Relaxed crystal structures

ScMnPt6 (P4/mmm), relaxed in r2SCAN:
{"group": "P4/mmm", "cell": {"a": 3.942, "c": 7.91}, "sites": [["Sc", "1a", 0, 0, 0], ["Mn", "1b", 0, 0, 0.5], ["Pt", "1c", 0.5, 0.5, 0], ["Pt", "1d", 0.5, 0.5, 0.5], ["Pt", "4i", 0, 0.5, 0.2541]]}

MoMnPt6 (P4/mmm), relaxed in r2SCAN:
{"group": "P4/mmm", "cell": {"a": 3.932, "c": 7.842}, "sites": [["Mo", "1a", 0, 0, 0], ["Mn", "1b", 0, 0, 0.5], ["Pt", "1c", 0.5, 0.5, 0], ["Pt", "1d", 0.5, 0.5, 0.5], ["Pt", "4i", 0, 0.5, 0.2456]]}

ReMnIr6 (P4/mmm), relaxed in r2SCAN:
{"group": "P4/mmm", "cell": {"a": 3.836, "c": 7.696}, "sites": [["Re", "1a", 0, 0, 0], ["Mn", "1b", 0, 0, 0.5], ["Ir", "1c", 0.5, 0.5, 0], ["Ir", "1d", 0.5, 0.5, 0.5], ["Ir", "4i", 0, 0.5, 0.2452]]}

ReMnRh6 (P4/mmm), relaxed in r2SCAN:
{"group": "P4/mmm", "cell": {"a": 3.809, "c": 7.633}, "sites": [["Re", "1a", 0, 0, 0], ["Mn", "1b", 0, 0, 0.5], ["Rh", "1c", 0.5, 0.5, 0], ["Rh", "1d", 0.5, 0.5, 0.5], ["Rh", "4i", 0, 0.5, 0.243]]}
